Relaxed surfaces of Y2Pd2O5 (P42/m)

Miller indices refer to the conventional cell with roughly a = 6.5 Å, c = 5.5 Å. A slab's termination, or an adsorbate's site, needn't be the most stable one. Unless it was free, the lattice is the bulk crystal's, which may come from another functional.

A (110) slab with H added as an adsorbate (1 H, 20 O, 8 Pd and 8 Y atoms, net moment 1 μB), relaxed in r2SCAN with the first 21 atoms held:
37
Lattice="5.4651 0 0 0 9.0576 0 0 0 23.6084" pbc="T T F"
O 1.459 7.835 6.491
O 4.006 7.835 6.491
Pd 2.733 0.245 6.945
Y 0 3.337 6.881
O 1.388 1.778 7.481
O 4.078 1.778 7.481
Y 2.733 6.389 7.68
Pd 0 7.683 7.816
O 1.365 4.517 8.036
O 4.1 4.517 8.036
Pd 0 1.263 8.883
Y 2.733 2.92 8.96
O 1.322 7.181 9.291
O 4.143 7.181 9.291
Y 0 5.288 9.771
Pd 2.733 8.555 9.778
O 1.388 0.881 10.324
O 4.077 0.881 10.324
O 1.388 3.647 10.785
O 4.077 3.647 10.785
Y 0 8.298 11.338
Pd 2.729 5.02 11.354
O 4.14 6.411 11.831
O 1.32 6.399 11.869
Y 2.713 1.594 12.159
Pd 0 3.235 12.221
O 1.345 9.036 13.059
O 4.076 9.03 13.05
Pd 5.408 5.934 13.306
Y 2.74 7.242 13.439
O 1.367 2.696 13.645
O 4.076 2.719 13.613
Pd 2.722 4.201 14.231
Y 5.445 1.138 14.269
O 3.972 5.772 14.633
O 1.341 5.759 14.763
H 0.836 5.612 15.571

A (110) slab with H added as an adsorbate (1 H, 20 O, 8 Pd and 8 Y atoms, net moment 1 μB), relaxed in r2SCAN with the first 21 atoms held:
37
Lattice="5.4651 0 0 0 9.0576 0 0 0 23.6084" pbc="T T F"
O 1.459 7.835 6.491
O 4.006 7.835 6.491
Pd 2.733 0.245 6.945
Y 0 3.337 6.881
O 1.388 1.778 7.481
O 4.078 1.778 7.481
Y 2.733 6.389 7.68
Pd 0 7.683 7.816
O 1.365 4.517 8.036
O 4.1 4.517 8.036
Pd 0 1.263 8.883
Y 2.733 2.92 8.96
O 1.322 7.181 9.291
O 4.143 7.181 9.291
Y 0 5.288 9.771
Pd 2.733 8.555 9.778
O 1.388 0.881 10.324
O 4.077 0.881 10.324
O 1.388 3.647 10.785
O 4.077 3.647 10.785
Y 0 8.298 11.338
Pd 2.729 5.01 11.368
O 4.149 6.385 11.825
O 1.311 6.387 11.855
Y 2.719 1.624 12.154
Pd 0.003 3.245 12.222
O 4.076 9.039 13.046
O 1.35 9.056 13.049
Pd 5.414 6.012 13.344
Y 2.731 7.248 13.415
O 1.36 2.699 13.636
O 4.098 2.693 13.602
Y 5.449 1.155 14.232
Pd 2.713 4.298 14.276
O 3.989 5.956 14.696
O 1.284 6.067 14.876
H 0.666 5.937 15.606

A (110) slab with H added as an adsorbate (1 H, 20 O, 8 Pd and 8 Y atoms, net moment 1 μB), relaxed in r2SCAN with the first 21 atoms held:
37
Lattice="5.4651 0 0 0 9.0576 0 0 0 23.6084" pbc="T T F"
O 1.459 7.835 6.491
O 4.006 7.835 6.491
Pd 2.733 0.245 6.945
Y 0 3.337 6.881
O 1.388 1.778 7.481
O 4.078 1.778 7.481
Y 2.733 6.389 7.68
Pd 0 7.683 7.816
O 1.365 4.517 8.036
O 4.1 4.517 8.036
Pd 0 1.263 8.883
Y 2.733 2.92 8.96
O 1.322 7.181 9.291
O 4.143 7.181 9.291
Y 0 5.288 9.771
Pd 2.733 8.555 9.778
O 1.388 0.881 10.324
O 4.077 0.881 10.324
O 1.388 3.647 10.785
O 4.077 3.647 10.785
Y 0 8.298 11.338
Pd 2.748 5.021 11.349
O 4.189 6.389 11.83
O 1.37 6.451 11.838
Y 2.788 1.678 12.076
Pd 0.017 3.285 12.38
O 4.087 9.052 13.006
O 1.384 0.167 13.102
Pd 0.055 5.956 13.31
Y 2.75 7.237 13.421
O 3.931 2.69 13.766
Y 5.364 1.137 14.274
Pd 2.74 4.346 14.382
O 1.158 2.978 14.637
O 4.058 5.814 14.604
O 1.484 5.868 14.713
H 0.55 3.683 14.924

A (110) slab (20 O, 8 Pd and 8 Y atoms), relaxed in r2SCAN with the first 21 atoms held:
36
Lattice="5.4651 0 0 0 9.0576 0 0 0 23.6084" pbc="T T F"
O 1.459 7.835 6.491
O 4.006 7.835 6.491
Pd 2.733 0.245 6.945
Y 0 3.337 6.881
O 1.388 1.778 7.481
O 4.078 1.778 7.481
Y 2.733 6.389 7.68
Pd 0 7.683 7.816
O 1.365 4.517 8.036
O 4.1 4.517 8.036
Pd 0 1.263 8.883
Y 2.733 2.92 8.96
O 1.322 7.181 9.291
O 4.143 7.181 9.291
Y 0 5.288 9.771
Pd 2.733 8.555 9.778
O 1.388 0.881 10.324
O 4.077 0.881 10.324
O 1.388 3.647 10.785
O 4.077 3.647 10.785
Y 0 8.298 11.338
Pd 2.733 5.032 11.33
O 1.323 6.406 11.817
O 4.144 6.405 11.817
Y 2.732 1.609 12.148
Pd 0 3.265 12.225
O 1.365 0.011 13.072
O 4.1 0.011 13.073
Pd 0 5.902 13.292
Y 2.732 7.198 13.428
O 1.388 2.749 13.627
O 4.077 2.749 13.627
Y 0 1.191 14.226
Pd 2.733 4.283 14.163
O 1.46 5.751 14.616
O 4.006 5.751 14.616

A (110) slab (20 O, 8 Pd and 8 Y atoms), relaxed in HSE06+D4 with the first 21 atoms held:
36
Lattice="5.4651 0 0 0 9.0576 0 0 0 23.6084" pbc="T T F"
O 1.459 7.835 6.491
O 4.006 7.835 6.491
Pd 2.733 0.245 6.945
Y 0 3.337 6.881
O 1.388 1.778 7.481
O 4.078 1.778 7.481
Y 2.733 6.389 7.68
Pd 0 7.683 7.816
O 1.365 4.517 8.036
O 4.1 4.517 8.036
Pd 0 1.263 8.883
Y 2.733 2.92 8.96
O 1.322 7.181 9.291
O 4.143 7.181 9.291
Y 0 5.288 9.771
Pd 2.733 8.555 9.778
O 1.388 0.881 10.324
O 4.077 0.881 10.324
O 1.388 3.647 10.785
O 4.077 3.647 10.785
Y 0 8.298 11.338
Pd 2.733 5.025 11.307
O 1.327 6.391 11.789
O 4.138 6.391 11.789
Y 2.733 1.579 12.126
Pd 0 3.25 12.187
O 1.363 9.051 13.049
O 4.102 9.051 13.049
Pd 0 5.896 13.238
Y 2.733 7.165 13.399
O 1.381 2.729 13.566
O 4.084 2.729 13.566
Pd 2.733 4.253 14.117
Y 0 1.187 14.177
O 1.465 5.72 14.538
O 4 5.72 14.538

A (110) slab with H added as an adsorbate (1 H, 20 O, 8 Pd and 8 Y atoms, net moment 1 μB), relaxed in HSE06+D4 with the first 21 atoms held:
37
Lattice="5.4651 0 0 0 9.0576 0 0 0 23.6084" pbc="T T F"
O 1.459 7.835 6.491
O 4.006 7.835 6.491
Pd 2.733 0.245 6.945
Y 0 3.337 6.881
O 1.388 1.778 7.481
O 4.078 1.778 7.481
Y 2.733 6.389 7.68
Pd 0 7.683 7.816
O 1.365 4.517 8.036
O 4.1 4.517 8.036
Pd 0 1.263 8.883
Y 2.733 2.92 8.96
O 1.322 7.181 9.291
O 4.143 7.181 9.291
Y 0 5.288 9.771
Pd 2.733 8.555 9.778
O 1.388 0.881 10.324
O 4.077 0.881 10.324
O 1.388 3.647 10.785
O 4.077 3.647 10.785
Y 0 8.298 11.338
Pd 2.728 5.002 11.349
O 1.314 6.366 11.832
O 4.142 6.37 11.798
Y 2.721 1.596 12.133
Pd 0.003 3.227 12.187
O 1.35 9.034 13.023
O 4.079 9.017 13.018
Pd 5.409 6.014 13.299
Y 2.733 7.231 13.378
O 4.112 2.655 13.542
O 1.353 2.667 13.574
Y 5.453 1.142 14.182
Pd 2.725 4.279 14.249
O 3.991 5.976 14.639
O 1.272 6.06 14.807
H 0.67 5.941 15.547
